Relaxed structures: F-43m GaSb(111)A on R-3m B(10-11)

4 cells of GaSb(111)A on 3 of B(10-11), with [1-10] along [2-31-1]; the film is strained by +1.9% and −1.9% in the plane and +0.1% along its normal. The learned potential PET-MAD placed the film on the substrate, for up to three pairs of terminations. DFT then relaxed up to 6 Å on each side of the interface, with the rest of the substrate held and the rest of the film rigid, and the same atoms of each slab alone.

The interface (144 B, 28 Ga and 28 Sb atoms), relaxed in r2SCAN+rVV10:
200
Lattice="-7.344 -4.4025 0 7.344 -4.4025 0 0 0 53.76" pbc="T T F"
B -4.895 -3.325 7.213
B 0.001 -3.325 7.213
B 4.897 -3.325 7.213
B -2.446 -6.132 7.261
B 2.45 -6.132 7.261
B 0.002 -1.73 7.261
B 0.896 -6.925 7.649
B -1.552 -2.523 7.649
B 3.344 -2.523 7.649
B -0.899 -6.924 7.651
B -3.347 -2.522 7.651
B 1.549 -2.522 7.651
B -5.786 -3.996 8.509
B -4.008 -3.996 8.51
B -0.89 -3.996 8.509
B 0.888 -3.996 8.51
B 4.006 -3.996 8.509
B 5.784 -3.996 8.51
B -3.322 -5.492 8.575
B -1.572 -5.492 8.576
B 1.574 -5.492 8.575
B 3.324 -5.492 8.576
B -0.874 -1.09 8.575
B 0.876 -1.09 8.576
B -1.005 -6.967 9.441
B 1.007 -6.967 9.44
B -3.453 -2.564 9.441
B -1.441 -2.565 9.44
B 1.443 -2.564 9.441
B 3.455 -2.565 9.44
B -4.896 -3.492 9.925
B 0 -3.492 9.925
B 4.896 -3.492 9.925
B -2.448 -6.112 10.011
B 2.448 -6.112 10.011
B 0 -1.71 10.011
B 0.001 -6.441 11.047
B -2.447 -2.038 11.047
B 2.449 -2.038 11.047
B -4.896 -4.636 11.141
B 0 -4.636 11.141
B 4.896 -4.636 11.141
B -3.453 -5.583 11.624
B -1.443 -5.583 11.624
B 1.443 -5.583 11.624
B 3.453 -5.583 11.624
B -1.005 -1.181 11.624
B 1.005 -1.181 11.624
B -0.871 -7.053 12.471
B 0.871 -7.053 12.471
B -3.319 -2.65 12.471
B -1.577 -2.65 12.471
B 1.577 -2.65 12.471
B 3.319 -2.65 12.471
B -5.767 -4.156 12.551
B -4.025 -4.156 12.551
B -0.871 -4.156 12.551
B 0.871 -4.156 12.551
B 4.025 -4.156 12.551
B 5.767 -4.156 12.551
B -3.453 -5.625 13.398
B -1.443 -5.625 13.398
B 1.443 -5.625 13.398
B 3.453 -5.625 13.398
B -1.005 -1.223 13.398
B 1.005 -1.223 13.398
B 0 -6.568 13.899
B -2.448 -2.166 13.899
B 2.448 -2.166 13.899
B -4.896 -4.781 13.991
B 0 -4.781 13.991
B 4.896 -4.781 13.991
B -2.448 -5.066 15.046
B 2.448 -5.066 15.046
B 0 -0.664 15.046
B 0 -7.682 15.138
B -2.448 -3.279 15.138
B 2.448 -3.279 15.138
B -5.901 -4.222 15.639
B -3.891 -4.222 15.639
B -1.005 -4.222 15.639
B 1.005 -4.222 15.639
B 3.891 -4.222 15.639
B 5.901 -4.222 15.639
B -3.319 -5.691 16.486
B -1.577 -5.691 16.486
B 1.577 -5.691 16.486
B 3.319 -5.691 16.486
B -0.871 -1.289 16.486
B 0.871 -1.289 16.486
B -0.871 -7.197 16.566
B 0.871 -7.197 16.566
B -3.319 -2.795 16.566
B -1.577 -2.795 16.566
B 1.577 -2.795 16.566
B 3.319 -2.795 16.566
B -5.901 -4.264 17.413
B -3.891 -4.264 17.413
B -1.005 -4.264 17.413
B 1.005 -4.264 17.413
B 3.891 -4.264 17.413
B 5.901 -4.264 17.413
B -2.444 -5.204 17.912
B 2.444 -5.204 17.901
B -0.001 -0.8 17.908
B 0 -7.819 18.017
B -2.449 -3.417 18.012
B 2.448 -3.412 18.008
B 4.912 -3.697 19.044
B 2.432 -6.339 19.116
B -4.909 -3.718 19.079
B 0.009 -3.716 19.061
B 0.003 -1.915 19.143
B -2.438 -6.313 19.161
B -3.459 -2.879 19.598
B -1.417 -2.885 19.631
B 3.464 -2.856 19.605
B 1.428 -2.848 19.632
B -1.008 -7.275 19.673
B 1.011 -7.26 19.67
B 4.025 -4.322 20.426
B 3.349 -5.837 20.471
B -4.026 -4.324 20.538
B -0.856 -4.344 20.535
B 0.884 -4.309 20.508
B 5.753 -4.342 20.512
B -1.572 -5.856 20.614
B -3.327 -5.838 20.589
B 1.594 -5.815 20.556
B -5.76 -4.304 20.566
B -0.886 -1.449 20.558
B 0.872 -1.414 20.585
B -3.327 -2.874 21.375
B -1.526 -2.905 21.397
B 1.532 -2.884 21.398
B 3.338 -2.914 21.382
B -0.921 -7.322 21.458
B 0.927 -7.268 21.455
B 2.551 -6.362 21.929
B 0.031 -3.751 21.932
B 4.816 -3.814 21.895
B -2.479 -6.49 22.008
B -4.856 -3.688 21.962
B -0.03 -2.032 21.969
Sb 3.687 -5.09 23.465
Ga 0.193 -4.579 23.841
Ga -0.206 -1.269 23.888
Ga -2.602 -6.017 24.023
Ga -4.754 -4.21 23.972
Sb -2.077 -3.519 25.102
Sb 2.075 -2.293 25.109
Sb -1.231 -8.036 25.33
Sb 1.245 -6.61 25.304
Ga -1.917 -3.973 27.748
Ga 1.79 -1.814 27.741
Ga 1.769 -6.211 27.867
Ga 5.473 -4.009 27.867
Sb -0.701 -6.205 28.703
Sb -4.373 -4.003 28.703
Sb 2.971 -4.003 28.703
Sb -0.701 -1.802 28.703
Ga -0.673 -6.204 31.349
Ga -4.345 -4.003 31.349
Ga 2.999 -4.003 31.349
Ga -0.672 -1.802 31.349
Sb 0.523 -8.406 32.235
Sb -3.149 -6.205 32.235
Sb 4.195 -6.205 32.235
Sb 0.523 -4.003 32.235
Ga 0.551 -8.406 34.881
Ga -3.12 -6.204 34.881
Ga 4.223 -6.204 34.881
Ga 0.551 -4.003 34.881
Sb 1.747 -6.205 35.767
Sb -1.925 -4.003 35.767
Sb 5.419 -4.003 35.767
Sb 1.747 -1.802 35.767
Ga 1.776 -6.204 38.413
Ga -1.896 -4.003 38.413
Ga 5.447 -4.003 38.413
Ga 1.776 -1.802 38.413
Sb -0.701 -6.205 39.298
Sb -4.373 -4.003 39.298
Sb 2.971 -4.003 39.298
Sb -0.701 -1.802 39.298
Ga 2.944 -4.005 41.938
Ga -0.721 -6.217 41.956
Ga -4.412 -4.002 41.957
Ga -0.721 -1.795 41.956
Sb 0.461 -8.409 42.829
Sb -3.206 -6.2 42.846
Sb 4.14 -6.212 42.848
Sb 0.456 -4.008 42.848
Ga 3.821 -5.68 45.435
Ga 3.824 -2.331 45.434
Ga 0.442 -8.405 45.47
Ga 1.008 -4.013 45.451
Sb 1.599 -6.267 46.663
Sb 5.389 -4.006 46.675
Sb 1.595 -1.75 46.651

The strained slab of F-43m GaSb(111)A alone (28 Ga and 28 Sb atoms), relaxed in r2SCAN+rVV10:
56
Lattice="-7.344 -4.4025 0 7.344 -4.4025 0 0 0 38.4" pbc="T T F"
Sb 1.839 -6.193 6.959
Ga 0.821 -8.034 8.848
Ga 0.821 -4.353 8.848
Ga 3.887 -6.192 8.851
Ga -3.056 -6.192 9.507
Sb 1.689 -1.79 9.632
Sb 5.548 -4.077 9.651
Sb -1.795 -3.903 9.652
Sb 1.818 -6.193 10.462
Ga -1.872 -3.964 12.415
Ga 5.471 -4.016 12.414
Ga 1.745 -1.789 12.404
Ga 1.796 -6.191 12.958
Sb -0.696 -6.191 13.425
Sb -4.368 -3.99 13.425
Sb 2.976 -3.99 13.425
Sb -0.696 -1.789 13.425
Ga -0.667 -6.191 16.071
Ga -4.339 -3.99 16.071
Ga 3.004 -3.99 16.071
Ga -0.667 -1.788 16.071
Sb 0.528 -8.393 16.956
Sb -3.144 -6.191 16.956
Sb 4.2 -6.191 16.956
Sb 0.528 -3.99 16.956
Ga 0.556 -8.392 19.603
Ga -3.116 -6.191 19.603
Ga 4.228 -6.191 19.603
Ga 0.556 -3.99 19.603
Sb 1.752 -6.191 20.488
Sb -1.92 -3.99 20.488
Sb 5.424 -3.99 20.488
Sb 1.752 -1.789 20.488
Ga 1.78 -6.191 23.134
Ga -1.891 -3.99 23.134
Ga 5.452 -3.99 23.134
Ga 1.78 -1.788 23.134
Sb -0.696 -6.191 24.02
Sb -4.368 -3.99 24.02
Sb 2.976 -3.99 24.02
Sb -0.696 -1.789 24.02
Ga -0.716 -6.204 26.677
Ga -4.407 -3.989 26.679
Ga 2.949 -3.992 26.659
Ga -0.716 -1.782 26.677
Sb 0.466 -8.396 27.551
Sb -3.201 -6.186 27.568
Sb 4.145 -6.199 27.569
Sb 0.461 -3.995 27.569
Ga 0.447 -8.392 30.192
Ga 3.826 -5.666 30.156
Ga 1.013 -3.999 30.173
Ga 3.829 -2.318 30.155
Sb 1.604 -6.254 31.385
Sb 5.394 -3.993 31.397
Sb 1.601 -1.736 31.373

The interface (144 B, 28 Ga and 28 Sb atoms), relaxed in r2SCAN+rVV10:
200
Lattice="-7.344 -4.4025 0 7.344 -4.4025 0 0 0 53.76" pbc="T T F"
B -2.446 -6.132 7.249
B 2.45 -6.132 7.249
B -4.895 -3.325 7.2
B 0.001 -3.325 7.2
B 4.897 -3.325 7.2
B 0.002 -1.73 7.249
B -0.899 -6.924 7.638
B 0.896 -6.925 7.636
B -3.347 -2.522 7.638
B -1.552 -2.523 7.636
B 1.549 -2.522 7.638
B 3.344 -2.523 7.636
B -5.786 -3.996 8.496
B -4.008 -3.996 8.497
B -0.89 -3.996 8.496
B 0.888 -3.996 8.497
B 4.006 -3.996 8.496
B 5.784 -3.996 8.497
B -3.322 -5.492 8.562
B -1.572 -5.492 8.563
B 1.574 -5.492 8.562
B 3.324 -5.492 8.563
B -0.874 -1.09 8.562
B 0.876 -1.09 8.563
B -1.005 -6.967 9.428
B 1.007 -6.967 9.428
B -3.453 -2.564 9.428
B -1.441 -2.565 9.428
B 1.443 -2.564 9.428
B 3.455 -2.565 9.428
B -4.896 -3.492 9.912
B 0 -3.492 9.912
B 4.896 -3.492 9.912
B -2.448 -6.112 9.998
B 2.448 -6.112 9.998
B 0 -1.71 9.998
B 0.001 -6.441 11.034
B -2.447 -2.038 11.034
B 2.449 -2.038 11.034
B -4.896 -4.636 11.128
B 0 -4.636 11.128
B 4.896 -4.636 11.128
B -3.453 -5.583 11.611
B -1.443 -5.583 11.611
B 1.443 -5.583 11.611
B 3.453 -5.583 11.611
B -1.005 -1.181 11.611
B 1.005 -1.181 11.611
B -0.871 -7.053 12.458
B 0.871 -7.053 12.458
B -5.767 -4.156 12.538
B -4.025 -4.156 12.538
B -0.871 -4.156 12.538
B 0.871 -4.156 12.538
B 4.025 -4.156 12.538
B 5.767 -4.156 12.538
B -3.319 -2.65 12.458
B -1.577 -2.65 12.458
B 1.577 -2.65 12.458
B 3.319 -2.65 12.458
B -3.453 -5.625 13.385
B -1.443 -5.625 13.385
B 1.443 -5.625 13.385
B 3.453 -5.625 13.385
B -1.005 -1.223 13.385
B 1.005 -1.223 13.385
B 0 -6.568 13.887
B -2.448 -2.166 13.887
B 2.448 -2.166 13.887
B -4.896 -4.781 13.978
B 0 -4.781 13.978
B 4.896 -4.781 13.978
B -2.448 -5.066 15.033
B 2.448 -5.066 15.033
B 0 -0.664 15.033
B 0 -7.682 15.125
B -2.448 -3.279 15.125
B 2.448 -3.279 15.125
B -5.901 -4.222 15.627
B -3.891 -4.222 15.627
B -1.005 -4.222 15.627
B 1.005 -4.222 15.627
B 3.891 -4.222 15.627
B 5.901 -4.222 15.627
B -3.319 -5.691 16.473
B -1.577 -5.691 16.473
B 1.577 -5.691 16.473
B 3.319 -5.691 16.473
B -0.871 -1.289 16.473
B 0.871 -1.289 16.473
B -0.871 -7.197 16.553
B 0.871 -7.197 16.553
B -3.319 -2.795 16.553
B -1.577 -2.795 16.553
B 1.577 -2.795 16.553
B 3.319 -2.795 16.553
B -5.901 -4.264 17.4
B -3.891 -4.264 17.4
B -1.005 -4.264 17.4
B 1.005 -4.264 17.4
B 3.891 -4.264 17.4
B 5.901 -4.264 17.4
B -2.45 -5.207 17.894
B 2.442 -5.21 17.9
B 0.006 -0.797 17.9
B -0.001 -7.821 18.004
B -2.452 -3.413 17.993
B 2.452 -3.425 17.996
B 0.008 -3.703 19.025
B -2.456 -6.328 19.119
B 2.438 -6.32 19.135
B -4.908 -3.714 19.052
B 4.896 -3.715 19.077
B 0.011 -1.898 19.142
B -1.018 -7.265 19.648
B -3.474 -2.858 19.597
B 1.436 -2.876 19.641
B 3.452 -2.88 19.621
B -1.43 -2.844 19.588
B 1.015 -7.29 19.657
B -0.894 -4.32 20.422
B -3.342 -5.83 20.523
B -1.587 -5.822 20.538
B 0.838 -4.362 20.478
B -4.021 -4.314 20.475
B 4.033 -4.325 20.543
B 1.569 -5.859 20.576
B 3.33 -5.838 20.557
B -5.751 -4.338 20.557
B 5.768 -4.301 20.56
B -0.886 -1.416 20.57
B 0.867 -1.436 20.597
B -1.557 -2.899 21.345
B -0.907 -7.259 21.43
B 0.933 -7.311 21.443
B -3.34 -2.888 21.363
B 1.439 -2.936 21.393
B 3.39 -2.897 21.377
B -2.501 -6.376 21.941
B -4.796 -3.77 21.947
B -0.085 -3.817 21.855
B 2.488 -6.45 21.968
B 4.903 -3.706 22.011
B -0.043 -2.094 21.956
Ga -0.792 -4.699 23.605
Ga 2.171 -2.969 23.556
Sb -3.775 -5.054 23.696
Sb 2.52 -5.614 24.039
Ga 5.126 -4.394 24.034
Sb -0.456 -2.029 24.285
Sb 0.028 -6.942 24.594
Ga -3.422 -4.335 26.524
Ga 4.261 -4.29 26.461
Ga 0.317 -2.028 26.885
Ga 0.275 -6.325 27.103
Sb 1.721 -4.181 27.586
Sb -2.215 -2.146 27.599
Sb -2.255 -6.448 27.679
Sb -5.837 -4.201 27.664
Ga -2.181 -6.47 30.285
Ga -5.853 -4.269 30.285
Ga 1.491 -4.269 30.285
Ga -2.181 -2.068 30.285
Sb 2.687 -6.47 31.171
Sb -0.985 -4.269 31.171
Sb 6.359 -4.269 31.171
Sb 2.687 -2.068 31.171
Ga 2.715 -6.47 33.817
Ga -0.957 -4.269 33.817
Ga 6.387 -4.269 33.817
Ga 2.715 -2.068 33.817
Sb 0.239 -6.47 34.703
Sb -3.433 -4.269 34.703
Sb 3.911 -4.269 34.703
Sb 0.239 -2.068 34.703
Ga 0.267 -6.47 37.349
Ga -3.405 -4.269 37.349
Ga 3.939 -4.269 37.349
Ga 0.267 -2.068 37.349
Sb -2.209 -6.47 38.234
Sb -5.881 -4.269 38.234
Sb 1.463 -4.269 38.234
Sb -2.209 -2.068 38.234
Ga -2.181 -6.47 40.88
Ga -5.853 -4.269 40.88
Ga 1.491 -4.269 40.88
Ga -2.181 -2.068 40.88
Sb -0.997 -4.272 41.543
Sb 2.682 -6.472 41.826
Sb 6.357 -4.269 41.832
Sb 2.682 -2.069 41.823
Ga -1.035 -4.268 44.055
Ga 2.72 -6.338 44.553
Ga 6.168 -4.266 44.556
Ga 2.725 -2.202 44.551
Sb 0.14 -6.403 45.27
Sb -3.451 -4.272 45.278
Sb 0.14 -2.135 45.26
Sb 3.841 -4.271 45.724
Ga -1.03 -4.271 46.661

The strained slab of F-43m GaSb(111)A alone (28 Ga and 28 Sb atoms), relaxed in r2SCAN+rVV10:
56
Lattice="-7.344 -4.4025 0 7.344 -4.4025 0 0 0 35.84" pbc="T T F"
Sb 0.777 -6.444 6.623
Sb 3.813 -4.485 6.623
Ga -0.952 -4.448 6.611
Sb -3.531 -4 6.623
Ga 6.392 -4.037 6.611
Ga 2.943 -2.041 6.612
Sb 0.28 -2.041 6.699
Ga 0.346 -6.443 9.299
Ga -3.357 -4.245 9.307
Ga 3.987 -4.238 9.308
Ga 0.309 -2.04 9.393
Sb -2.146 -6.443 10.214
Sb -5.826 -4.238 10.246
Sb 1.518 -4.245 10.246
Sb -2.184 -2.041 10.241
Ga -2.193 -6.444 12.881
Ga -5.865 -4.243 12.881
Ga 1.479 -4.243 12.881
Ga -2.193 -2.041 12.881
Sb 2.675 -6.444 13.766
Sb -0.997 -4.243 13.766
Sb 6.347 -4.243 13.766
Sb 2.675 -2.042 13.766
Ga 2.703 -6.444 16.412
Ga -0.969 -4.243 16.412
Ga 6.375 -4.243 16.412
Ga 2.703 -2.041 16.412
Sb 0.227 -6.444 17.298
Sb -3.445 -4.243 17.298
Sb 3.899 -4.243 17.298
Sb 0.227 -2.042 17.298
Ga 0.255 -6.444 19.944
Ga -3.417 -4.243 19.944
Ga 3.927 -4.243 19.944
Ga 0.255 -2.041 19.944
Sb -2.221 -6.444 20.829
Sb -5.893 -4.243 20.829
Sb 1.451 -4.243 20.829
Sb -2.221 -2.042 20.829
Ga -2.193 -6.444 23.476
Ga -5.865 -4.243 23.476
Ga 1.479 -4.243 23.476
Ga -2.193 -2.041 23.476
Sb -1.009 -4.246 24.138
Sb 2.67 -6.446 24.421
Sb 6.345 -4.242 24.427
Sb 2.67 -2.043 24.418
Ga -1.047 -4.242 26.65
Ga 2.708 -6.311 27.149
Ga 2.713 -2.176 27.146
Ga 6.156 -4.24 27.151
Sb 0.128 -6.377 27.865
Sb -3.464 -4.245 27.873
Sb 0.128 -2.108 27.855
Sb 3.829 -4.244 28.319
Ga -1.042 -4.244 29.256
